Relaxed structures from a DFT study of the ligand transfer F* + HI → I* + HF, which hands I to a top Si atom (originally bonded to 3 O and 1 F) on α-cristobalite SiO2(101) with 4.9 F per nm²

They can include metastable forms and reference structures, such as a clean host or a free molecule. Learned potentials proposed many of the starting structures, and made any amorphous part.

A slab (F8H9IO56Si32), relaxed in r2SCAN+rVV10 with the first 40 atoms held:
106
Lattice="12.8567 0 0 -2.0524 12.6918 0 0 0 22.5" pbc="T T F"
H 7.08 2.814 6
H 3.353 5.987 6
H -0.375 9.16 6
H 8.755 12.333 6
H 1.73 0.184 6.474
H 10.859 3.357 6.474
H 7.132 6.53 6.474
H 3.405 9.703 6.474
O 5.86 1.102 7.332
O 2.133 4.275 7.332
O 11.262 7.448 7.332
O 7.535 10.621 7.332
Si 6.589 2.542 7.355
Si 2.862 5.715 7.355
Si -0.866 8.888 7.355
Si 8.264 12.061 7.355
Si 2.254 0.295 7.843
O 9.267 0.518 7.774
Si 11.383 3.467 7.843
O 5.539 3.691 7.774
Si 7.656 6.64 7.843
O 1.812 6.864 7.774
Si 3.929 9.813 7.843
O 10.941 10.037 7.774
O 0 2.816 7.898
O 9.129 5.989 7.898
O 5.402 9.162 7.898
O 1.675 12.335 7.898
Si 5.232 0.017 8.345
O 2.383 1.84 8.29
Si 1.505 3.19 8.345
O 11.512 5.013 8.29
Si 10.634 6.363 8.345
O 7.785 8.186 8.29
Si 6.907 9.536 8.345
O 4.058 11.358 8.29
O 7.806 2.577 8.414
O 4.078 5.75 8.414
O 0.351 8.923 8.414
O 9.481 12.096 8.414
Si 9.104 1.719 8.845
Si 5.376 4.892 8.845
Si 1.649 8.065 8.845
Si 10.779 11.237 8.845
O 10.408 2.674 8.866
O 6.68 5.846 8.866
O 2.953 9.02 8.865
O -0.774 12.192 8.866
O 5.258 0.649 9.833
O 1.535 3.819 9.833
O 10.668 6.991 9.835
O 6.936 10.159 9.835
O 8.905 1.123 10.33
O 5.172 4.298 10.33
O 1.45 7.472 10.329
O 10.576 10.643 10.331
Si 4.705 0.364 11.321
O 0.242 2.106 11.319
Si 0.985 3.541 11.323
O 9.37 5.275 11.309
Si 10.111 6.71 11.322
O 5.653 8.439 11.326
Si 6.386 9.879 11.326
O 1.917 11.618 11.305
O 3.65 1.506 11.746
O -0.061 4.697 11.737
O 9.066 7.868 11.733
O 5.338 11.034 11.737
Si 9.514 1.273 11.821
Si 5.786 4.437 11.819
Si 2.06 7.625 11.82
Si -1.668 10.792 11.82
O 10.985 0.614 11.893
O 7.261 3.784 11.874
O 3.529 6.964 11.886
O -0.198 10.132 11.885
O 9.659 2.826 12.241
O 2.207 9.178 12.238
O -1.524 12.345 12.239
Si 12.494 0.989 12.308
Si 8.764 4.16 12.301
O 5.922 5.987 12.253
Si 5.036 7.326 12.315
Si 1.31 10.509 12.302
O 5.921 0.4 12.381
O 2.201 3.58 12.381
O 11.316 6.741 12.393
O 7.602 9.925 12.385
O 8.529 0.496 12.829
Si 3.5 2.724 12.799
O 4.82 3.635 12.823
Si -0.225 5.904 12.796
O 1.064 6.861 12.825
Si 8.906 9.074 12.796
O 10.208 10.016 12.833
Si 5.175 12.244 12.794
F 12.536 1.556 13.774
F 8.794 4.732 13.765
F 5.081 7.903 13.779
F 1.345 11.086 13.764
F 3.272 2.148 14.24
F -0.413 5.312 14.237
F 8.698 8.486 14.233
F 4.968 11.661 14.233
I 3.266 5.648 15.635
H 2.167 4.463 15.666

A slab (F8H9IO56Si32), relaxed in r2SCAN+rVV10 with the first 40 atoms held:
106
Lattice="12.8567 0 0 -2.0524 12.6918 0 0 0 22.5" pbc="T T F"
H 7.08 2.814 6
H 3.353 5.987 6
H -0.375 9.16 6
H 8.755 12.333 6
H 1.73 0.184 6.474
H 10.859 3.357 6.474
H 7.132 6.53 6.474
H 3.405 9.703 6.474
O 5.86 1.102 7.332
O 2.133 4.275 7.332
O 11.262 7.448 7.332
O 7.535 10.621 7.332
Si 6.589 2.542 7.355
Si 2.862 5.715 7.355
Si -0.866 8.888 7.355
Si 8.264 12.061 7.355
Si 2.254 0.295 7.843
O 9.267 0.518 7.774
Si 11.383 3.467 7.843
O 5.539 3.691 7.774
Si 7.656 6.64 7.843
O 1.812 6.864 7.774
Si 3.929 9.813 7.843
O 10.941 10.037 7.774
O 0 2.816 7.898
O 9.129 5.989 7.898
O 5.402 9.162 7.898
O 1.675 12.335 7.898
Si 5.232 0.017 8.345
O 2.383 1.84 8.29
Si 1.505 3.19 8.345
O 11.512 5.013 8.29
Si 10.634 6.363 8.345
O 7.785 8.186 8.29
Si 6.907 9.536 8.345
O 4.058 11.358 8.29
O 7.806 2.577 8.414
O 4.078 5.75 8.414
O 0.351 8.923 8.414
O 9.481 12.096 8.414
Si 9.104 1.719 8.845
Si 5.376 4.892 8.845
Si 1.65 8.065 8.845
Si 10.779 11.238 8.845
O 10.407 2.674 8.866
O 6.681 5.846 8.865
O 2.953 9.02 8.865
O -0.774 12.193 8.866
O 5.258 0.647 9.833
O 1.535 3.818 9.834
O 10.668 6.989 9.836
O 6.936 10.161 9.835
O 8.903 1.124 10.33
O 5.171 4.298 10.329
O 1.45 7.474 10.33
O 10.577 10.643 10.33
Si 4.701 0.364 11.321
O 0.236 2.103 11.313
Si 0.98 3.538 11.322
O 9.359 5.275 11.301
Si 10.104 6.708 11.321
O 5.644 8.442 11.317
Si 6.38 9.881 11.323
O 1.91 11.618 11.305
O 3.649 1.512 11.739
O -0.066 4.694 11.734
O 9.062 7.868 11.731
O 5.334 11.038 11.733
Si 9.509 1.275 11.822
Si 5.78 4.439 11.82
Si 2.054 7.626 11.822
Si -1.672 10.793 11.821
O 10.979 0.615 11.895
O 7.253 3.784 11.881
O 3.524 6.965 11.889
O -0.202 10.131 11.891
O 9.655 2.829 12.238
O 5.918 5.991 12.247
O 2.202 9.178 12.243
O -1.528 12.346 12.239
Si 12.489 0.99 12.307
Si 8.759 4.162 12.299
Si 5.033 7.33 12.31
Si 1.306 10.51 12.306
O 5.915 0.398 12.383
O 2.192 3.574 12.385
O 11.305 6.731 12.397
O 7.593 9.921 12.386
O 8.521 0.501 12.829
Si 3.495 2.722 12.8
O 4.809 3.645 12.824
Si -0.231 5.9 12.794
O 1.053 6.861 12.82
Si 8.9 9.073 12.794
O 10.2 10.018 12.831
Si 5.17 12.245 12.794
F 12.532 1.563 13.771
F 8.798 4.739 13.761
F 5.088 7.909 13.773
F 1.345 11.09 13.766
F 3.281 2.138 14.238
F -0.415 5.307 14.236
F 8.696 8.483 14.231
F 4.966 11.659 14.232
I 3.216 5.746 15.653
H 1.926 4.783 15.766

A slab (F7H8IO56Si32), relaxed in r2SCAN+rVV10 with the first 40 atoms held:
104
Lattice="12.8567 0 0 -2.0524 12.6918 0 0 0 22.5" pbc="T T F"
H 7.08 2.814 6
H 3.353 5.987 6
H -0.375 9.16 6
H 8.755 12.333 6
H 1.73 0.184 6.474
H 10.859 3.357 6.474
H 7.132 6.53 6.474
H 3.405 9.703 6.474
O 5.86 1.102 7.332
O 2.133 4.275 7.332
O 11.262 7.448 7.332
O 7.535 10.621 7.332
Si 6.589 2.542 7.355
Si 2.862 5.715 7.355
Si -0.866 8.888 7.355
Si 8.264 12.061 7.355
Si 2.254 0.295 7.843
O 9.267 0.518 7.774
Si 11.383 3.467 7.843
O 5.539 3.691 7.774
Si 7.656 6.64 7.843
O 1.812 6.864 7.774
Si 3.929 9.813 7.843
O 10.941 10.037 7.774
O 0 2.816 7.898
O 9.129 5.989 7.898
O 5.402 9.162 7.898
O 1.675 12.335 7.898
Si 5.232 0.017 8.345
O 2.383 1.84 8.29
Si 1.505 3.19 8.345
O 11.512 5.013 8.29
Si 10.634 6.363 8.345
O 7.785 8.186 8.29
Si 6.907 9.536 8.345
O 4.058 11.358 8.29
O 7.806 2.577 8.414
O 4.078 5.75 8.414
O 0.351 8.923 8.414
O 9.481 12.096 8.414
Si 9.103 1.719 8.844
Si 5.376 4.892 8.845
Si 1.649 8.064 8.844
Si 10.779 11.238 8.846
O 10.408 2.674 8.866
O 6.68 5.847 8.865
O 2.952 9.02 8.865
O -0.774 12.193 8.865
O 5.26 0.643 9.834
O 1.533 3.818 9.833
O 10.666 6.992 9.834
O 6.939 10.169 9.832
O 8.898 1.127 10.329
O 5.178 4.3 10.331
O 1.449 7.466 10.328
O 10.582 10.648 10.334
Si 4.701 0.398 11.326
O 0.234 2.132 11.344
Si 0.985 3.562 11.327
O 9.354 5.299 11.324
Si 10.106 6.73 11.323
O 5.618 8.476 11.312
Si 6.373 9.904 11.319
O 1.882 11.667 11.347
O 3.679 1.585 11.712
O -0.054 4.731 11.724
O 9.068 7.898 11.721
O 5.337 11.072 11.723
Si 9.509 1.288 11.818
Si 5.783 4.467 11.821
Si 2.056 7.637 11.817
Si -1.675 10.811 11.828
O 10.979 0.625 11.882
O 7.25 3.799 11.9
O 3.522 6.969 11.901
O -0.208 10.145 11.913
O 9.657 2.844 12.226
O 5.936 6.026 12.218
O 2.208 9.197 12.204
O -1.528 12.366 12.237
Si 12.481 1.004 12.318
Si 8.76 4.175 12.311
Si 5.032 7.352 12.305
Si 1.304 10.522 12.318
O 5.917 0.428 12.386
O 2.203 3.614 12.384
O 11.315 6.766 12.39
O 7.581 9.933 12.389
O 8.524 0.523 12.835
Si 3.499 2.753 12.826
O 4.794 3.717 12.845
Si -0.228 5.928 12.794
O 1.063 6.886 12.837
Si 8.894 9.094 12.792
O 10.186 10.049 12.837
Si 5.17 12.271 12.792
F 12.49 1.553 13.79
F 8.806 4.731 13.781
F 5.08 7.914 13.772
F 1.358 11.041 13.8
F -0.426 5.329 14.229
F 8.692 8.493 14.225
F 4.963 11.675 14.226
I 3.187 1.823 15.018
